Relaxed crystal structures

TlCrS2 (R-3m), relaxed in r2SCAN+rVV10:
{"group": "R-3m", "cell": {"a": 3.598, "c": 21.823}, "sites": [["Cr", "3a", 0, 0, 0], ["Tl", "3b", 0, 0, 0.5], ["S", "6c", 0, 0, 0.275]]}

CrSI (F-43m), relaxed in r2SCAN+rVV10:
{"group": "F-43m", "cell": {"a": 10.707}, "sites": [["Cr", "16e", 0.1115, 0.1115, 0.1115], ["S", "16e", 0.8922, 0.8922, 0.8922], ["I", "16e", 0.3749, 0.3749, 0.3749]]}

CrSCl (F-43m), relaxed in r2SCAN+rVV10:
{"group": "F-43m", "cell": {"a": 9.863}, "sites": [["Cr", "16e", 0.12, 0.12, 0.12], ["S", "16e", 0.8836, 0.8836, 0.8836], ["Cl", "16e", 0.3704, 0.3704, 0.3704]]}

Cr2S3 (R-3), relaxed in r2SCAN+rVV10:
{"group": "R-3", "cell": {"a": 5.928, "c": 16.694}, "sites": [["Cr", "3a", 0, 0, 0], ["Cr", "3b", 0, 0, 0.5], ["Cr", "6c", 0, 0, 0.3269], ["S", "18f", 0.3385, 0.9931, 0.2526]]}

CrSCl (I41md), relaxed in r2SCAN+rVV10:
{"group": "I4_1md", "cell": {"a": 6.985, "c": 9.622}, "sites": [["Cr", "8b", 0, 0.2606, 0.625], ["S", "8b", 0, 0.2327, 0.3828], ["Cl", "8b", 0, 0.2605, 0.8817]]}

Cr2S3 (Immm), relaxed in r2SCAN+rVV10:
{"group": "Immm", "cell": {"a": 3.44, "b": 4.748, "c": 10.76}, "sites": [["Cr", "4j", 0.5, 0, 0.1546], ["S", "2a", 0, 0, 0], ["S", "4i", 0, 0, 0.3075]]}

CrSBr (I41md), relaxed in r2SCAN+rVV10:
{"group": "I4_1md", "cell": {"a": 7.189, "c": 9.834}, "sites": [["Cr", "8b", 0, 0.2661, 0.625], ["S", "8b", 0, 0.2271, 0.3864], ["Br", "8b", 0, 0.2534, 0.8885]]}

TlCrS2 (R3m), relaxed in r2SCAN+rVV10:
{"group": "R3m", "cell": {"a": 3.576, "c": 22.063}, "sites": [["Cr", "3a", 0, 0, 0], ["Tl", "3a", 0, 0, 0.1671], ["S", "3a", 0, 0, 0.3918], ["S", "3a", 0, 0, 0.609]]}
